Relaxed structures from a DFT study of these cases:
- BCl3 adsorbed on bare Ge(100), with buckled dimers (p(2×2))
- the reaction BCl3 → BCl2* + Cl* on bare Ge(100), with buckled dimers (p(2×2))

They can include metastable forms and reference structures, such as a clean host or a free molecule. Learned potentials proposed many of the starting structures, and made any amorphous part.

A slab (BCl3Ge56H16), relaxed in r2SCAN+rVV10 with the first 32 atoms held:
76
Lattice="11.3135 0 0 0 11.3135 0 0 0 27.5" pbc="T T F"
H 3.683 0.842 6.007
H 9.322 0.855 6
H 4.815 1.974 6.007
H 10.459 1.992 6
H 0.855 3.665 6
H 6.498 3.683 6.007
H 1.992 4.802 6
H 7.63 4.815 6.007
H 3.665 6.511 6
H 9.34 6.498 6.007
H 4.802 7.648 6
H 10.472 7.63 6.007
H 0.842 9.34 6.007
H 6.511 9.322 6
H 1.974 10.472 6.007
H 7.648 10.459 6
Ge 2.828 0 6.938
Ge 8.485 0 6.938
Ge 0 2.828 6.938
Ge 5.657 2.828 6.938
Ge 2.828 5.657 6.938
Ge 8.485 5.657 6.938
Ge 0 8.485 6.938
Ge 5.657 8.485 6.938
Ge 1.414 1.414 8.352
Ge 7.071 1.414 8.352
Ge 4.243 4.243 8.352
Ge 9.899 4.243 8.352
Ge 1.414 7.071 8.352
Ge 7.071 7.071 8.352
Ge 4.243 9.899 8.352
Ge 9.899 9.899 8.352
Ge 5.66 0.001 9.761
Ge 11.304 0.004 9.764
Ge 8.531 2.787 9.756
Ge 2.788 2.869 9.765
Ge 0.016 5.635 9.755
Ge 5.65 5.669 9.76
Ge 2.866 8.445 9.753
Ge 8.441 8.528 9.758
Ge 4.218 1.434 11.1
Ge 7.092 4.219 11.081
Ge 9.895 7.091 11.062
Ge 1.453 9.886 11.09
Ge 4.253 7.052 11.248
Ge 9.919 1.4 11.256
Ge 1.39 4.254 11.269
Ge 7.045 9.924 11.253
Ge 8.495 5.671 12.447
Ge 11.301 8.488 12.443
Ge 2.809 0.03 12.493
Ge 5.665 2.836 12.484
Ge 8.461 0.023 12.703
Ge 0.012 2.801 12.734
Ge 2.824 5.664 12.713
Ge 5.601 8.53 12.697
Ge 9.725 4.177 14.038
Ge 7.099 7.047 13.979
Ge 1.479 7.268 14.044
Ge 9.979 9.867 13.961
Ge 1.538 1.388 14.08
Ge 7.083 1.558 14.081
Ge 4.173 4.08 14.065
Ge 4.045 9.874 14.086
Ge 4.927 0.699 14.843
Ge 10.746 6.233 14.819
Ge 6.316 4.91 14.866
Ge 9.006 7.985 15.206
Ge 0.589 10.728 15.229
Ge 3.231 2.379 15.668
Ge 8.051 3.252 15.695
Ge 2.375 8.922 15.739
B 8.586 8.489 17.147
Cl 11.046 0.043 17.17
Cl 7.241 9.567 17.439
Cl 9.521 7.871 18.474

A slab (BCl3Ge56H16), relaxed in r2SCAN+rVV10 with the first 32 atoms held:
76
Lattice="11.3135 0 0 0 11.3135 0 0 0 27.5" pbc="T T F"
H 3.683 0.842 6.007
H 9.322 0.855 6
H 4.815 1.974 6.007
H 10.459 1.992 6
H 0.855 3.665 6
H 6.498 3.683 6.007
H 1.992 4.802 6
H 7.63 4.815 6.007
H 3.665 6.511 6
H 9.34 6.498 6.007
H 4.802 7.648 6
H 10.472 7.63 6.007
H 0.842 9.34 6.007
H 6.511 9.322 6
H 1.974 10.472 6.007
H 7.648 10.459 6
Ge 2.828 0 6.938
Ge 8.485 0 6.938
Ge 0 2.828 6.938
Ge 5.657 2.828 6.938
Ge 2.828 5.657 6.938
Ge 8.485 5.657 6.938
Ge 0 8.485 6.938
Ge 5.657 8.485 6.938
Ge 1.414 1.414 8.352
Ge 7.071 1.414 8.352
Ge 4.243 4.243 8.352
Ge 9.899 4.243 8.352
Ge 1.414 7.071 8.352
Ge 7.071 7.071 8.352
Ge 4.243 9.899 8.352
Ge 9.899 9.899 8.352
Ge 11.31 0.003 9.766
Ge 8.521 2.793 9.759
Ge 2.787 2.869 9.755
Ge 0.013 5.649 9.755
Ge 5.641 5.673 9.76
Ge 2.872 8.441 9.765
Ge 8.444 8.526 9.755
Ge 5.665 11.301 9.755
Ge 4.222 1.429 11.072
Ge 7.083 4.231 11.079
Ge 9.884 7.091 11.072
Ge 1.441 9.873 11.101
Ge 9.915 1.398 11.254
Ge 1.403 4.269 11.253
Ge 4.26 7.054 11.276
Ge 7.044 9.91 11.253
Ge 5.617 2.852 12.439
Ge 8.462 5.697 12.44
Ge 2.832 0.012 12.483
Ge 11.301 8.482 12.483
Ge 0.017 2.822 12.699
Ge 2.827 5.648 12.735
Ge 5.665 8.486 12.735
Ge 8.491 11.297 12.699
Ge 7.008 1.491 13.978
Ge 4.225 4.075 14.047
Ge 9.822 4.305 13.978
Ge 7.238 7.089 14.046
Ge 1.565 1.456 14.077
Ge 1.45 7.226 14.076
Ge 9.857 9.748 14.077
Ge 4.087 9.864 14.076
Ge 0.691 10.623 14.841
Ge 4.89 0.703 14.891
Ge 10.61 6.424 14.891
Ge 6.15 5.164 15.131
Ge 7.932 3.382 15.227
Ge 3.24 2.441 15.703
Ge 8.872 8.074 15.703
Ge 2.38 8.933 15.681
B 8.292 3.02 17.209
Cl 5.712 5.601 17.243
Cl 7.355 1.82 18.058
Cl 9.489 3.959 18.06

A slab (BCl3Ge56H16), relaxed in r2SCAN+rVV10 with the first 32 atoms held:
76
Lattice="11.3135 0 0 0 11.3135 0 0 0 27.5" pbc="T T F"
H 3.683 0.842 6.007
H 9.322 0.855 6
H 4.815 1.974 6.007
H 10.459 1.992 6
H 0.855 3.665 6
H 6.498 3.683 6.007
H 1.992 4.802 6
H 7.63 4.815 6.007
H 3.665 6.511 6
H 9.34 6.498 6.007
H 4.802 7.648 6
H 10.472 7.63 6.007
H 0.842 9.34 6.007
H 6.511 9.322 6
H 1.974 10.472 6.007
H 7.648 10.459 6
Ge 2.828 0 6.938
Ge 8.485 0 6.938
Ge 0 2.828 6.938
Ge 5.657 2.828 6.938
Ge 2.828 5.657 6.938
Ge 8.485 5.657 6.938
Ge 0 8.485 6.938
Ge 5.657 8.485 6.938
Ge 1.414 1.414 8.352
Ge 7.071 1.414 8.352
Ge 4.243 4.243 8.352
Ge 9.899 4.243 8.352
Ge 1.414 7.071 8.352
Ge 7.071 7.071 8.352
Ge 4.243 9.899 8.352
Ge 9.899 9.899 8.352
Ge 11.297 0.021 9.755
Ge 8.524 2.788 9.766
Ge 2.783 2.87 9.755
Ge 0.009 5.653 9.763
Ge 5.653 5.656 9.761
Ge 2.872 8.441 9.758
Ge 8.448 8.526 9.754
Ge 5.664 11.301 9.759
Ge 4.222 1.438 11.08
Ge 7.093 4.223 11.101
Ge 9.861 7.083 11.09
Ge 1.418 9.878 11.061
Ge 7.06 9.918 11.247
Ge 9.924 1.403 11.268
Ge 1.395 4.258 11.256
Ge 4.269 7.046 11.254
Ge 0.014 8.481 12.446
Ge 2.819 11.299 12.444
Ge 5.647 2.82 12.485
Ge 8.503 5.628 12.49
Ge 11.301 2.857 12.731
Ge 2.853 5.634 12.706
Ge 5.713 8.44 12.697
Ge 8.489 11.306 12.712
Ge 1.587 1.478 14.03
Ge 1.336 7.105 13.969
Ge 9.829 9.699 14.044
Ge 4.216 9.925 13.977
Ge 7.144 1.577 14.066
Ge 4.229 4.095 14.083
Ge 9.775 4.271 14.075
Ge 7.268 7.093 14.086
Ge 6.384 4.954 14.845
Ge 0.562 10.738 14.81
Ge 5.001 0.748 14.863
Ge 10.724 6.239 15.23
Ge 2.308 8.997 15.205
Ge 3.26 2.398 15.691
Ge 8.087 3.279 15.665
Ge 8.938 8.045 15.741
Cl 0.261 5.589 17.167
B 2.681 8.548 17.169
Cl 4.093 7.595 17.554
Cl 1.62 9.101 18.43

A slab (BCl3Ge56H16), relaxed in r2SCAN+rVV10 with the first 32 atoms held:
76
Lattice="11.3135 0 0 0 11.3135 0 0 0 27.5" pbc="T T F"
H 3.683 0.842 6.007
H 9.322 0.855 6
H 4.815 1.974 6.007
H 10.459 1.992 6
H 0.855 3.665 6
H 6.498 3.683 6.007
H 1.992 4.802 6
H 7.63 4.815 6.007
H 3.665 6.511 6
H 9.34 6.498 6.007
H 4.802 7.648 6
H 10.472 7.63 6.007
H 0.842 9.34 6.007
H 6.511 9.322 6
H 1.974 10.472 6.007
H 7.648 10.459 6
Ge 2.828 0 6.938
Ge 8.485 0 6.938
Ge 0 2.828 6.938
Ge 5.657 2.828 6.938
Ge 2.828 5.657 6.938
Ge 8.485 5.657 6.938
Ge 0 8.485 6.938
Ge 5.657 8.485 6.938
Ge 1.414 1.414 8.352
Ge 7.071 1.414 8.352
Ge 4.243 4.243 8.352
Ge 9.899 4.243 8.352
Ge 1.414 7.071 8.352
Ge 7.071 7.071 8.352
Ge 4.243 9.899 8.352
Ge 9.899 9.899 8.352
Ge 11.309 0.009 9.764
Ge 8.526 2.783 9.756
Ge 2.786 2.872 9.758
Ge -0.001 5.653 9.761
Ge 5.644 5.664 9.76
Ge 2.869 8.447 9.753
Ge 8.444 8.526 9.766
Ge 5.678 11.298 9.755
Ge 4.222 1.417 11.062
Ge 7.093 4.22 11.082
Ge 9.878 7.093 11.1
Ge 1.426 9.858 11.089
Ge 4.262 7.061 11.247
Ge 9.913 1.395 11.256
Ge 1.39 4.269 11.253
Ge 7.06 9.924 11.27
Ge 2.823 0.011 12.441
Ge 5.642 2.816 12.45
Ge 8.475 5.647 12.484
Ge 11.282 8.502 12.492
Ge 11.291 2.854 12.702
Ge 2.785 5.713 12.697
Ge 5.65 8.49 12.714
Ge 8.513 11.302 12.734
Ge 1.447 1.334 13.959
Ge 7.141 1.592 14.041
Ge 4.267 4.215 13.981
Ge 4.047 9.838 14.043
Ge 9.757 4.234 14.079
Ge 7.233 7.14 14.068
Ge 1.443 7.271 14.086
Ge 9.926 9.775 14.078
Ge 5.084 0.571 14.819
Ge 10.618 6.388 14.842
Ge 6.406 4.996 14.868
Ge 3.328 2.305 15.204
Ge 0.585 10.725 15.227
Ge 8.069 3.264 15.696
Ge 8.937 8.084 15.667
Ge 2.392 8.942 15.739
B 2.816 2.714 17.145
Cl 11.26 0.263 17.167
Cl 1.705 4.031 17.435
Cl 3.463 1.796 18.471

A slab (BCl3Ge56H16), relaxed in r2SCAN+rVV10 with the first 32 atoms held:
76
Lattice="11.3135 0 0 0 11.3135 0 0 0 27.5" pbc="T T F"
H 3.683 0.842 6.007
H 9.322 0.855 6
H 4.815 1.974 6.007
H 10.459 1.992 6
H 0.855 3.665 6
H 6.498 3.683 6.007
H 1.992 4.802 6
H 7.63 4.815 6.007
H 3.665 6.511 6
H 9.34 6.498 6.007
H 4.802 7.648 6
H 10.472 7.63 6.007
H 0.842 9.34 6.007
H 6.511 9.322 6
H 1.974 10.472 6.007
H 7.648 10.459 6
Ge 2.828 0 6.938
Ge 8.485 0 6.938
Ge 0 2.828 6.938
Ge 5.657 2.828 6.938
Ge 2.828 5.657 6.938
Ge 8.485 5.657 6.938
Ge 0 8.485 6.938
Ge 5.657 8.485 6.938
Ge 1.414 1.414 8.352
Ge 7.071 1.414 8.352
Ge 4.243 4.243 8.352
Ge 9.899 4.243 8.352
Ge 1.414 7.071 8.352
Ge 7.071 7.071 8.352
Ge 4.243 9.899 8.352
Ge 9.899 9.899 8.352
Ge 11.3 0.007 9.76
Ge 8.526 2.791 9.754
Ge 2.788 2.868 9.765
Ge 0.022 5.64 9.755
Ge 5.653 5.666 9.764
Ge 2.87 8.439 9.755
Ge 8.441 8.529 9.758
Ge 5.656 11.31 9.761
Ge 4.222 1.438 11.1
Ge 7.084 4.204 11.09
Ge 9.879 7.074 11.061
Ge 1.438 9.878 11.08
Ge 9.918 1.404 11.248
Ge 1.403 4.267 11.269
Ge 4.257 7.051 11.256
Ge 7.046 9.925 11.253
Ge 8.481 5.67 12.445
Ge 11.299 8.475 12.445
Ge 5.627 2.848 12.49
Ge 2.819 11.304 12.485
Ge 8.439 0.057 12.696
Ge 11.305 2.834 12.714
Ge 2.856 5.644 12.732
Ge 5.634 8.509 12.704
Ge 9.699 4.176 14.046
Ge 7.106 6.994 13.964
Ge 1.478 7.244 14.034
Ge 9.928 9.875 13.976
Ge 1.578 1.488 14.068
Ge 7.093 1.611 14.086
Ge 4.272 4.121 14.077
Ge 4.097 9.886 14.083
Ge 4.955 0.729 14.843
Ge 10.736 6.224 14.815
Ge 0.751 10.658 14.867
Ge 6.244 5.068 15.228
Ge 8.991 7.97 15.204
Ge 3.281 2.431 15.668
Ge 8.045 3.28 15.741
Ge 2.402 8.916 15.693
Cl 5.603 5.916 17.17
B 8.498 8.347 17.156
Cl 7.445 9.699 17.496
Cl 9.106 7.357 18.449

A slab (BCl3Ge56H16), relaxed in r2SCAN+rVV10 with the first 32 atoms held:
76
Lattice="11.3135 0 0 0 11.3135 0 0 0 27.5" pbc="T T F"
H 3.683 0.842 6.007
H 9.322 0.855 6
H 4.815 1.974 6.007
H 10.459 1.992 6
H 0.855 3.665 6
H 6.498 3.683 6.007
H 1.992 4.802 6
H 7.63 4.815 6.007
H 3.665 6.511 6
H 9.34 6.498 6.007
H 4.802 7.648 6
H 10.472 7.63 6.007
H 0.842 9.34 6.007
H 6.511 9.322 6
H 1.974 10.472 6.007
H 7.648 10.459 6
Ge 2.828 0 6.938
Ge 8.485 0 6.938
Ge 0 2.828 6.938
Ge 5.657 2.828 6.938
Ge 2.828 5.657 6.938
Ge 8.485 5.657 6.938
Ge 0 8.485 6.938
Ge 5.657 8.485 6.938
Ge 1.414 1.414 8.352
Ge 7.071 1.414 8.352
Ge 4.243 4.243 8.352
Ge 9.899 4.243 8.352
Ge 1.414 7.071 8.352
Ge 7.071 7.071 8.352
Ge 4.243 9.899 8.352
Ge 9.899 9.899 8.352
Ge 11.307 0.009 9.76
Ge 8.527 2.783 9.753
Ge 2.784 2.874 9.757
Ge 0 5.657 9.767
Ge 5.648 5.662 9.761
Ge 2.874 8.443 9.753
Ge 8.442 8.529 9.765
Ge 5.673 11.298 9.759
Ge 4.225 1.43 11.067
Ge 7.1 4.219 11.079
Ge 9.871 7.101 11.106
Ge 1.437 9.869 11.078
Ge 9.913 1.392 11.25
Ge 1.39 4.267 11.255
Ge 4.265 7.059 11.25
Ge 7.054 9.917 11.272
Ge 2.837 11.311 12.449
Ge 5.658 2.817 12.452
Ge 8.477 5.646 12.49
Ge 0.01 8.495 12.493
Ge 11.283 2.847 12.695
Ge 2.809 5.69 12.696
Ge 5.661 8.473 12.725
Ge 8.5 11.309 12.726
Ge 1.48 1.394 13.978
Ge 4.256 4.174 13.981
Ge 7.135 1.581 14.056
Ge 9.748 4.214 14.076
Ge 7.221 7.1 14.084
Ge 1.45 7.23 14.08
Ge 9.868 9.748 14.089
Ge 4.079 9.843 14.052
Ge 5.055 0.608 14.837
Ge 6.362 4.965 14.899
Ge 10.635 6.342 14.863
Ge 0.689 10.606 14.907
Ge 3.307 2.344 15.302
Ge 8.066 3.254 15.717
Ge 8.929 8.039 15.698
Ge 2.411 8.911 15.72
Cl 1.394 4.253 16.838
B 2.686 2.954 17.221
Cl 1.962 1.488 18.046
Cl 4.146 3.664 18.066

A slab (BCl3Ge56H16), relaxed in r2SCAN+rVV10 with the first 32 atoms held:
76
Lattice="11.3135 0 0 0 11.3135 0 0 0 27.5" pbc="T T F"
H 3.683 0.842 6.007
H 9.322 0.855 6
H 4.815 1.974 6.007
H 10.459 1.992 6
H 0.855 3.665 6
H 6.498 3.683 6.007
H 1.992 4.802 6
H 7.63 4.815 6.007
H 3.665 6.511 6
H 9.34 6.498 6.007
H 4.802 7.648 6
H 10.472 7.63 6.007
H 0.842 9.34 6.007
H 6.511 9.322 6
H 1.974 10.472 6.007
H 7.648 10.459 6
Ge 2.828 0 6.938
Ge 8.485 0 6.938
Ge 0 2.828 6.938
Ge 5.657 2.828 6.938
Ge 2.828 5.657 6.938
Ge 8.485 5.657 6.938
Ge 0 8.485 6.938
Ge 5.657 8.485 6.938
Ge 1.414 1.414 8.352
Ge 7.071 1.414 8.352
Ge 4.243 4.243 8.352
Ge 9.899 4.243 8.352
Ge 1.414 7.071 8.352
Ge 7.071 7.071 8.352
Ge 4.243 9.899 8.352
Ge 9.899 9.899 8.352
Ge 5.697 11.295 9.749
Ge 11.301 0.009 9.761
Ge 8.508 2.788 9.76
Ge 2.785 2.876 9.754
Ge 5.642 5.661 9.763
Ge 11.309 5.671 9.768
Ge 2.871 8.43 9.751
Ge 8.449 8.527 9.767
Ge 4.25 1.429 11.035
Ge 7.074 4.216 11.105
Ge 9.876 7.114 11.126
Ge 1.414 9.839 11.064
Ge 9.895 1.395 11.248
Ge 1.391 4.28 11.245
Ge 4.264 7.049 11.26
Ge 7.073 9.922 11.276
Ge 2.868 11.28 12.346
Ge 5.601 2.828 12.496
Ge 8.477 5.642 12.486
Ge 11.283 8.536 12.539
Ge 11.274 2.863 12.662
Ge 2.79 5.695 12.721
Ge 5.666 8.482 12.709
Ge 8.506 0.001 12.761
Ge 1.514 1.35 13.782
Ge 4.074 9.854 14.007
Ge 7.125 1.604 14.069
Ge 4.208 4.181 14.081
Ge 9.767 4.239 14.075
Ge 7.232 7.122 14.07
Ge 1.456 7.271 14.091
Ge 9.915 9.812 14.17
Ge 5.048 0.604 14.832
Ge 6.379 4.987 14.892
Ge 10.639 6.386 14.854
Ge 0.731 10.764 15.097
Ge 3.214 2.254 15.269
Ge 8.076 3.283 15.7
Ge 8.932 8.051 15.701
Ge 2.446 8.945 15.714
Cl 1.02 3.82 16.949
B 2.16 2.416 17.083
Cl 0.833 0.701 17.154
Cl 3.086 2.279 18.598

A slab (BCl3Ge56H16), relaxed in r2SCAN+rVV10 with the first 32 atoms held:
76
Lattice="11.3135 0 0 0 11.3135 0 0 0 27.5" pbc="T T F"
H 3.683 0.842 6.007
H 9.322 0.855 6
H 4.815 1.974 6.007
H 10.459 1.992 6
H 0.855 3.665 6
H 6.498 3.683 6.007
H 1.992 4.802 6
H 7.63 4.815 6.007
H 3.665 6.511 6
H 9.34 6.498 6.007
H 4.802 7.648 6
H 10.472 7.63 6.007
H 0.842 9.34 6.007
H 6.511 9.322 6
H 1.974 10.472 6.007
H 7.648 10.459 6
Ge 2.828 0 6.938
Ge 8.485 0 6.938
Ge 0 2.828 6.938
Ge 5.657 2.828 6.938
Ge 2.828 5.657 6.938
Ge 8.485 5.657 6.938
Ge 0 8.485 6.938
Ge 5.657 8.485 6.938
Ge 1.414 1.414 8.352
Ge 7.071 1.414 8.352
Ge 4.243 4.243 8.352
Ge 9.899 4.243 8.352
Ge 1.414 7.071 8.352
Ge 7.071 7.071 8.352
Ge 4.243 9.899 8.352
Ge 9.899 9.899 8.352
Ge 11.306 0.007 9.761
Ge 8.53 2.78 9.757
Ge 2.783 2.877 9.76
Ge 0.011 5.65 9.757
Ge 5.649 5.663 9.761
Ge 2.873 8.436 9.757
Ge 8.439 8.533 9.76
Ge 5.663 11.309 9.76
Ge 4.222 1.444 11.082
Ge 7.097 4.217 11.077
Ge 9.886 7.101 11.074
Ge 1.441 9.874 11.077
Ge 9.918 1.391 11.261
Ge 1.389 4.267 11.264
Ge 4.26 7.045 11.262
Ge 7.044 9.924 11.262
Ge 8.497 5.66 12.446
Ge 5.657 2.837 12.477
Ge 0.002 8.492 12.474
Ge 2.833 11.311 12.46
Ge 8.478 0.004 12.722
Ge 11.306 2.832 12.717
Ge 2.822 5.659 12.728
Ge 5.651 8.483 12.713
Ge 1.55 1.429 14.038
Ge 7.222 7.081 14.016
Ge 7.106 1.575 14.07
Ge 4.192 4.08 14.067
Ge 9.741 4.217 14.057
Ge 1.445 7.229 14.072
Ge 9.844 9.74 14.064
Ge 4.09 9.866 14.057
Ge 4.964 0.693 14.828
Ge 6.335 4.96 14.848
Ge 10.613 6.357 14.839
Ge 0.673 10.611 14.832
Ge 3.252 2.352 15.657
Ge 8.048 3.276 15.691
Ge 8.894 8.027 15.66
Ge 2.379 8.944 15.673
Cl 5.293 6.687 17.344
Cl 2.505 5.581 17.674
B 4.217 5.429 17.92
Cl 4.885 4.051 18.733

A slab (BCl3Ge56H16), relaxed in r2SCAN+rVV10 with the first 32 atoms held:
76
Lattice="11.3135 0 0 0 11.3135 0 0 0 27.5" pbc="T T F"
H 3.683 0.842 6.007
H 9.322 0.855 6
H 4.815 1.974 6.007
H 10.459 1.992 6
H 0.855 3.665 6
H 6.498 3.683 6.007
H 1.992 4.802 6
H 7.63 4.815 6.007
H 3.665 6.511 6
H 9.34 6.498 6.007
H 4.802 7.648 6
H 10.472 7.63 6.007
H 0.842 9.34 6.007
H 6.511 9.322 6
H 1.974 10.472 6.007
H 7.648 10.459 6
Ge 2.828 0 6.938
Ge 8.485 0 6.938
Ge 0 2.828 6.938
Ge 5.657 2.828 6.938
Ge 2.828 5.657 6.938
Ge 8.485 5.657 6.938
Ge 0 8.485 6.938
Ge 5.657 8.485 6.938
Ge 1.414 1.414 8.352
Ge 7.071 1.414 8.352
Ge 4.243 4.243 8.352
Ge 9.899 4.243 8.352
Ge 1.414 7.071 8.352
Ge 7.071 7.071 8.352
Ge 4.243 9.899 8.352
Ge 9.899 9.899 8.352
Ge 11.309 0.009 9.764
Ge 8.526 2.782 9.755
Ge 2.785 2.873 9.758
Ge 0 5.653 9.76
Ge 5.644 5.665 9.76
Ge 2.867 8.448 9.754
Ge 8.445 8.525 9.766
Ge 5.679 11.297 9.755
Ge 4.226 1.421 11.06
Ge 7.098 4.223 11.08
Ge 9.883 7.095 11.099
Ge 1.427 9.862 11.093
Ge 4.26 7.062 11.248
Ge 9.913 1.394 11.255
Ge 1.388 4.269 11.253
Ge 7.059 9.923 11.27
Ge 2.826 0.018 12.442
Ge 5.645 2.822 12.446
Ge 8.482 5.648 12.483
Ge 11.282 8.504 12.495
Ge 11.29 2.851 12.702
Ge 2.778 5.717 12.697
Ge 5.646 8.491 12.715
Ge 8.512 11.3 12.733
Ge 1.445 1.333 13.964
Ge 7.138 1.589 14.037
Ge 4.261 4.217 13.974
Ge 4.044 9.841 14.046
Ge 9.759 4.231 14.083
Ge 7.229 7.135 14.059
Ge 1.44 7.273 14.093
Ge 9.921 9.772 14.081
Ge 5.082 0.571 14.82
Ge 10.618 6.386 14.842
Ge 6.396 4.996 14.863
Ge 3.33 2.315 15.202
Ge 0.577 10.725 15.228
Ge 8.054 3.265 15.691
Ge 8.929 8.074 15.667
Ge 2.391 8.949 15.742
Cl 11.248 0.292 17.154
B 2.848 2.709 17.154
Cl 1.924 4.149 17.508
Cl 3.344 1.639 18.43
